Relaxed point defects in TlBiS2 (P63/mmc)

Each is one defect in a periodic cell, named by the atoms that it adds and removes. Nearby atoms may have rearranged, and its site needn't be the most stable one. Unless it was free, the lattice is the bulk crystal's, which may come from another functional.

One Bi vacancy (Bi27S56Tl28), relaxed in r2SCAN:
111
Lattice="2.0562 10.6845 0 -10.2812 -3.5615 0 -2.0562 -3.5615 29.7992" pbc="T T T"
S -8.224 2.367 2.149
S -2.056 5.915 2.147
S -6.185 -1.184 2.152
S -4.12 2.369 2.154
S 0.003 2.362 2.151
S -6.145 5.944 2.154
S 0.001 9.5 2.15
Bi -8.223 -2.381 3.723
Bi -6.176 1.186 3.724
Bi -2.057 1.179 3.725
Bi -8.226 4.744 3.719
Bi -4.11 4.747 3.723
Bi -0.001 4.74 3.719
Bi -2.057 8.306 3.717
S -10.289 -3.578 5.297
S -8.237 0 5.306
S -4.122 -0.013 5.293
S -6.173 3.559 5.298
S -2.05 3.551 5.307
S -4.103 7.122 5.296
S 0.003 7.124 5.269
Tl -0.025 2.344 7.449
Tl -6.193 -1.198 7.455
Tl -2.089 -1.225 7.477
Tl -8.244 2.384 7.473
Tl -4.127 2.363 7.487
Tl -6.168 5.911 7.469
Tl -2.041 5.929 7.487
S -10.325 -3.691 9.626
S -8.297 0.027 9.639
S -4.154 -0.049 9.625
S -2.06 3.574 9.621
S -4.087 7.098 9.617
S -6.216 3.542 9.653
S -0.003 7.103 9.686
Bi -8.242 -2.42 11.198
Bi -4.145 -2.396 11.216
Bi -2.097 1.136 11.214
Bi -6.206 1.186 11.222
Bi -8.266 4.747 11.227
Bi -4.105 4.724 11.223
Bi 0.003 4.687 11.223
S -10.29 -1.257 12.721
S -6.259 -1.242 12.718
S -2.072 -1.14 12.79
S -4.111 2.345 12.771
S -6.157 5.95 12.775
S -8.225 2.24 12.858
S -2.163 5.933 12.854
Tl -4.123 7.116 14.828
Tl -6.159 3.518 14.94
Tl -8.295 -0.065 14.997
Tl -4.248 -0.068 14.979
Tl -1.937 3.484 15.033
Tl -0.005 7.108 14.982
Tl -10.262 -3.529 15.072
S -2.263 1.026 16.857
S -3.985 4.676 16.947
S -6.281 1.161 17.009
S -8.197 4.74 17.012
S 0.024 4.867 17.019
S -4.042 -2.368 17.083
S -8.895 -2.243 17.748
Bi -2.102 -1.152 18.433
Bi -8.25 2.311 18.604
Bi -3.984 2.374 18.581
Bi -6.056 5.817 18.582
Bi -1.915 5.823 18.629
Bi -6.279 -1.124 18.761
S -9.908 -2.945 19.42
S -4.108 -0.034 20.129
S -6.141 3.599 20.141
S -6.199 -3.519 20.21
S -2.161 3.554 20.191
S 0.007 7.059 20.217
S -7.953 0.16 20.385
Tl -8.277 -2.325 22.12
Tl -10.269 1.108 22.181
Tl -4.112 4.767 22.215
Tl -4.085 -2.403 22.283
Tl -1.991 1.223 22.339
Tl -5.997 1.287 22.3
Tl -8.196 4.796 22.431
S -2.041 3.495 24.449
S -10.274 -3.56 24.54
S -6.19 -3.518 24.494
S -8.187 0.02 24.499
S -4.016 -0.009 24.495
S -6.226 3.631 24.507
S 0.079 7.153 24.46
Bi -6.186 -1.192 26.046
Bi -10.258 -1.138 26.045
Bi -2.066 5.962 26.043
Bi -8.212 -4.737 26.063
Bi -2.027 -1.196 26.053
Bi -4.055 2.347 26.055
Bi -8.189 2.398 26.063
S -4.105 -2.436 27.624
S -8.196 -2.319 27.65
S -10.307 1.204 27.623
S -2.068 1.218 27.631
S -4.05 4.763 27.603
S -10.24 -5.932 27.683
S -6.134 1.204 27.651
Tl -10.273 -3.554 29.788
Tl -6.167 -3.562 29.78
Tl -8.218 0.027 29.766
Tl -4.117 -0.015 29.779
Tl -10.265 3.556 29.771
Tl -6.139 3.564 29.768
Tl -2.044 3.57 29.779
